Relaxed structures: R-3m KLaO2(0001) on Fddd SrN6(001)

6 cells of KLaO2(0001) on 2 of SrN6(001), with [1-100] along [110]; the film is strained by +4.1% and −4.8% in the plane and +0.6% along its normal. The learned potential PET-MAD placed the film on the substrate, for up to three pairs of terminations. DFT then relaxed up to 6 Å on each side of the interface, with the rest of the substrate held and the rest of the film rigid, and the same atoms of each slab alone.

The interface (18 K, 18 La, 84 N, 36 O and 14 Sr atoms), relaxed in r2SCAN+rVV10:
170
Lattice="3.0525 5.7837 0 -9.1574 5.7837 0 0 0 56" pbc="T T F"
N -7.271 5.602 7.453
N -1.166 5.602 7.453
N -6.114 5.762 7.459
N -0.009 5.762 7.459
N -4.956 5.923 7.46
N 1.149 5.923 7.46
Sr -0.006 0.007 9.069
Sr -3.059 5.791 9.069
N -0.603 2.186 10.4
N -1.528 2.9 10.382
N -2.454 3.614 10.395
N -3.655 7.97 10.4
N -4.581 8.684 10.382
N -5.506 9.397 10.395
N -5.213 5.034 10.504
N 0.892 5.034 10.504
N -6.107 5.788 10.511
N -0.002 5.788 10.511
N -7 6.544 10.493
N -0.895 6.544 10.493
Sr -4.581 2.894 11.948
Sr 1.524 2.894 11.948
N 0 0 13.39
N -2.415 2.12 13.372
N -1.526 2.892 13.389
N -0.638 3.663 13.372
N -3.941 5.012 13.407
N 2.164 5.012 13.407
N -3.053 5.784 13.39
N -8.269 6.555 13.407
N -2.164 6.555 13.407
N -5.467 7.904 13.372
N -4.579 8.675 13.389
N -3.69 9.447 13.372
Sr -6.105 5.784 14.841
Sr 0 5.784 14.841
N 0 0 16.292
N -0.889 0.771 16.275
N -4.579 2.892 16.293
N 1.526 2.892 16.293
N -5.467 3.663 16.31
N 0.638 3.663 16.31
N -2.164 5.012 16.275
N -3.053 5.784 16.292
N -3.941 6.555 16.275
N -6.743 7.904 16.31
N -0.638 7.904 16.31
N -5.216 10.796 16.275
Sr -1.526 2.892 17.744
Sr -4.579 8.675 17.744
N 0.638 2.12 19.178
N -4.579 2.892 19.195
N 1.526 2.892 19.195
N -3.69 3.663 19.178
N -6.994 5.012 19.213
N -0.889 5.012 19.213
N -6.105 5.784 19.196
N 0 5.784 19.196
N -5.216 6.555 19.213
N 0.889 6.555 19.213
N -2.415 7.904 19.178
N -6.743 9.447 19.178
Sr 0 0 20.647
Sr -3.053 5.784 20.647
N -0.638 2.12 22.116
N -1.526 2.892 22.099
N -2.415 3.663 22.116
N -5.216 5.012 22.081
N 0.889 5.012 22.081
N -6.105 5.784 22.098
N 0 5.784 22.098
N -6.994 6.555 22.081
N -0.889 6.555 22.081
N -3.69 7.904 22.116
N -4.579 8.675 22.099
N -5.467 9.447 22.116
Sr -4.566 2.89 23.53
Sr 1.512 2.891 23.531
N -3.926 5.042 24.935
N -8.286 6.525 24.944
N 2.135 5.008 24.996
N -3.031 5.799 24.962
N 3.029 5.768 24.964
N -2.138 6.558 24.998
N -2.466 2.186 25.107
N -1.528 2.889 25.117
N -0.59 3.592 25.103
N -5.509 7.96 25.062
N -4.58 8.674 25.069
N -3.65 9.387 25.054
Sr -6.106 5.778 26.308
Sr -0.005 5.778 26.425
N -1.993 5.205 27.891
N 1.992 6.343 27.882
N 0.082 0.318 27.96
N -3.143 5.403 27.964
N -4.299 5.579 28.066
N -7.927 5.884 28.069
K -3.014 3.78 30.55
K -6.079 5.687 30.532
K 0.034 1.838 30.556
O -0.931 3.787 32.107
O -3.98 5.714 32.118
O -7.039 7.649 32.112
O 2.21 5.943 32.293
O -0.841 7.873 32.287
O -3.895 9.793 32.298
La 1.206 3.949 33.238
La -1.847 5.878 33.234
La -4.9 7.802 33.232
La -1.871 1.993 33.509
La -4.923 3.921 33.509
La -7.974 5.847 33.507
O -2.887 7.711 34.548
O -5.943 9.642 34.549
O 0.218 2.054 34.637
O -2.833 3.981 34.638
O 0.164 5.787 34.55
O -5.888 5.909 34.639
K -0.825 3.929 36.469
K -3.877 5.857 36.469
K 2.228 5.857 36.469
K -6.93 7.785 36.469
K -0.825 7.785 36.469
K -3.877 9.713 36.469
O -1.868 2.002 38.364
O -4.921 3.93 38.364
O 1.184 3.93 38.364
O -7.973 5.858 38.364
O -1.868 5.858 38.364
O -4.921 7.786 38.364
La 0.192 2.001 39.57
La -2.86 3.929 39.57
La -5.913 5.856 39.57
La 0.192 5.856 39.57
La -2.86 7.784 39.57
La -5.913 9.712 39.57
O -0.801 3.928 40.779
O -3.853 5.856 40.779
O 2.252 5.856 40.779
O -6.905 7.783 40.779
O -0.801 7.783 40.779
O -3.853 9.711 40.779
K -1.842 2.002 42.671
K -4.895 3.929 42.671
K 1.21 3.929 42.671
K -7.947 5.857 42.671
K -1.842 5.857 42.671
K -4.895 7.785 42.671
O 0.169 1.96 44.504
O -2.883 3.888 44.504
O -5.936 5.816 44.504
O 0.226 5.918 44.577
O -2.827 7.846 44.577
O -5.879 9.774 44.577
La -0.795 3.942 45.64
La -3.847 5.87 45.64
La -6.9 7.798 45.64
La 2.238 5.841 45.897
La -0.814 7.769 45.897
La -3.867 9.697 45.897
O 1.246 3.856 46.848
O -1.807 5.784 46.848
O -4.859 7.712 46.848
O -1.74 2.126 47.024
O -4.793 4.053 47.024
O -7.845 5.981 47.024
K 0.362 2.169 48.594
K -2.691 4.097 48.594
K -5.743 6.025 48.594

The strained slab of R-3m KLaO2(0001) alone (18 K, 18 La and 36 O atoms), relaxed in r2SCAN+rVV10:
72
Lattice="3.0525 5.7837 0 -9.1574 5.7837 0 0 0 32" pbc="T T F"
K 0.035 1.821 7.008
K -3.017 3.749 7.008
K -6.07 5.677 7.008
O -0.923 3.771 8.505
O -3.975 5.699 8.505
O -7.028 7.627 8.505
O 2.21 5.936 8.71
O -0.843 7.864 8.71
O -3.895 9.791 8.71
La 1.21 3.943 9.66
La -1.842 5.871 9.66
La -4.894 7.799 9.66
La -1.865 1.985 9.942
La -4.917 3.913 9.942
La -7.97 5.84 9.942
O 0.175 5.777 10.969
O -2.878 7.705 10.969
O -5.93 9.632 10.969
O 0.242 2.053 11.051
O -2.811 3.981 11.051
O -5.863 5.909 11.051
K -0.81 3.925 12.898
K -3.862 5.853 12.898
K 2.242 5.853 12.898
K -6.915 7.781 12.898
K -0.81 7.781 12.898
K -3.862 9.709 12.898
O -1.854 1.999 14.792
O -4.906 3.926 14.792
O 1.199 3.926 14.792
O -7.959 5.854 14.792
O -1.854 5.854 14.792
O -4.906 7.782 14.792
La 0.207 1.997 15.999
La -2.846 3.925 15.999
La -5.898 5.853 15.999
La 0.207 5.853 15.999
La -2.846 7.78 15.999
La -5.898 9.708 15.999
O -0.786 3.924 17.207
O -3.838 5.852 17.207
O 2.267 5.852 17.207
O -6.891 7.78 17.207
O -0.786 7.78 17.207
O -3.838 9.707 17.207
K -1.828 1.998 19.1
K -4.88 3.925 19.1
K 1.225 3.925 19.1
K -7.932 5.853 19.1
K -1.828 5.853 19.1
K -4.88 7.781 19.1
O 0.184 1.956 20.932
O -2.869 3.884 20.932
O -5.921 5.812 20.932
O 0.24 5.914 21.006
O -2.812 7.842 21.006
O -5.865 9.77 21.006
La -0.78 3.938 22.069
La -3.833 5.866 22.069
La -6.885 7.794 22.069
La 2.253 5.837 22.326
La -0.799 7.765 22.326
La -3.852 9.693 22.326
O 1.26 3.852 23.277
O -1.792 5.78 23.277
O -4.845 7.708 23.277
O -1.726 2.122 23.452
O -4.778 4.05 23.452
O -7.83 5.978 23.452
K 0.377 2.165 25.023
K -2.676 4.093 25.023
K -5.728 6.021 25.023

The interface (18 K, 18 La, 84 N, 36 O and 14 Sr atoms), relaxed in r2SCAN+rVV10:
170
Lattice="3.0525 5.7837 0 -9.1574 5.7837 0 0 0 56" pbc="T T F"
N 0.957 1.886 7.621
N -4.596 2.918 7.612
N 1.509 2.918 7.612
N -4.042 3.95 7.586
N 2.063 3.95 7.586
N -2.096 7.67 7.621
Sr -0.007 0.013 9.039
Sr -3.059 5.797 9.039
N -5.204 5.036 10.448
N 0.901 5.036 10.448
N -7.008 6.527 10.448
N -0.903 6.527 10.448
N -0.646 2.128 10.49
N -1.53 2.893 10.458
N -2.415 3.658 10.459
N -6.106 5.781 10.467
N -0.001 5.781 10.467
N -3.699 7.911 10.49
N -4.583 8.677 10.458
N -5.468 9.442 10.459
Sr -4.579 2.892 11.933
Sr 1.526 2.892 11.933
N 0 0 13.385
N -2.415 2.12 13.367
N -1.526 2.892 13.384
N -0.638 3.663 13.367
N -3.941 5.012 13.402
N 2.164 5.012 13.402
N -3.053 5.784 13.385
N -8.269 6.555 13.402
N -2.164 6.555 13.402
N -5.467 7.904 13.367
N -4.579 8.675 13.384
N -3.69 9.447 13.367
Sr -6.105 5.784 14.836
Sr 0 5.784 14.836
N 0 0 16.287
N -0.889 0.771 16.27
N -4.579 2.892 16.288
N 1.526 2.892 16.288
N -5.467 3.663 16.305
N 0.638 3.663 16.305
N -2.164 5.012 16.27
N -3.053 5.784 16.287
N -3.941 6.555 16.27
N -6.743 7.904 16.305
N -0.638 7.904 16.305
N -5.216 10.796 16.27
Sr -1.526 2.892 17.739
Sr -4.579 8.675 17.739
N 0.638 2.12 19.173
N -4.579 2.892 19.19
N 1.526 2.892 19.19
N -3.69 3.663 19.173
N -6.994 5.012 19.208
N -0.889 5.012 19.208
N -6.105 5.784 19.191
N 0 5.784 19.191
N -5.216 6.555 19.208
N 0.889 6.555 19.208
N -2.415 7.904 19.173
N -6.743 9.447 19.173
Sr 0 0 20.642
Sr -3.053 5.784 20.642
N -0.638 2.12 22.111
N -1.526 2.892 22.094
N -2.415 3.663 22.111
N -5.216 5.012 22.076
N 0.889 5.012 22.076
N -6.105 5.784 22.092
N 0 5.784 22.092
N -6.994 6.555 22.076
N -0.889 6.555 22.076
N -3.69 7.904 22.111
N -4.579 8.675 22.094
N -5.467 9.447 22.111
Sr 1.513 2.901 23.531
Sr -1.513 8.662 23.531
N -2.376 2.081 24.982
N -1.525 2.887 25.004
N -0.674 3.692 24.994
N -3.928 5.013 25
N 2.14 5.029 25.04
N -3.034 5.772 25.013
N 3.036 5.785 25.005
N -8.278 6.541 24.986
N -2.14 6.531 25.042
N -5.468 7.906 24.993
N -4.579 8.668 25.009
N -3.689 9.429 24.994
Sr -6.107 5.776 26.337
Sr 0.003 5.782 26.466
N -4.505 3.043 27.832
N 0.908 3.775 27.784
N -0.877 7.811 27.772
N -7.701 8.527 27.826
N -5.065 4.074 27.925
N -7.169 7.48 27.902
K -0.002 2.003 30.408
K -3.109 3.912 30.414
K -6.139 5.839 30.406
O -1 3.948 31.946
O -4.052 5.875 31.958
O -7.105 7.808 31.972
O 2.143 6.108 32.135
O -0.917 8.032 32.148
O -3.968 9.961 32.154
La 1.137 4.114 33.089
La -1.917 6.04 33.088
La -4.969 7.968 33.09
La -1.937 2.156 33.358
La -4.993 4.083 33.371
La -8.044 6.012 33.369
O 0.099 5.95 34.397
O -2.956 7.875 34.404
O -6.013 9.805 34.404
O 0.15 2.221 34.49
O -2.896 4.146 34.486
O -5.952 6.073 34.492
K -0.892 4.094 36.325
K -3.944 6.022 36.325
K 2.161 6.022 36.325
K -6.997 7.95 36.325
K -0.892 7.95 36.325
K -3.944 9.878 36.325
O -1.936 2.167 38.22
O -4.988 4.095 38.22
O 1.117 4.095 38.22
O -8.041 6.023 38.22
O -1.936 6.023 38.22
O -4.988 7.951 38.22
La 0.125 2.165 39.426
La -2.928 4.093 39.426
La -5.98 6.021 39.426
La 0.125 6.021 39.426
La -2.928 7.949 39.426
La -5.98 9.877 39.426
O -0.868 4.092 40.635
O -3.92 6.02 40.635
O 2.185 6.02 40.635
O -6.973 7.948 40.635
O -0.868 7.948 40.635
O -3.92 9.876 40.635
K -1.909 2.166 42.527
K -4.962 4.094 42.527
K 1.143 4.094 42.527
K -8.014 6.022 42.527
K -1.909 6.022 42.527
K -4.962 7.95 42.527
O 0.102 2.125 44.36
O -2.95 4.053 44.36
O -6.003 5.981 44.36
O 0.159 6.082 44.433
O -2.894 8.01 44.433
O -5.946 9.938 44.433
La -0.862 4.107 45.496
La -3.914 6.035 45.496
La -6.967 7.963 45.496
La 2.171 6.005 45.753
La -0.881 7.933 45.753
La -3.934 9.861 45.753
O 1.179 4.021 46.704
O -1.874 5.949 46.704
O -4.927 7.877 46.704
O -1.807 2.29 46.88
O -4.86 4.218 46.88
O -7.912 6.146 46.88
K 0.295 2.334 48.45
K -2.758 4.262 48.45
K -5.81 6.189 48.45
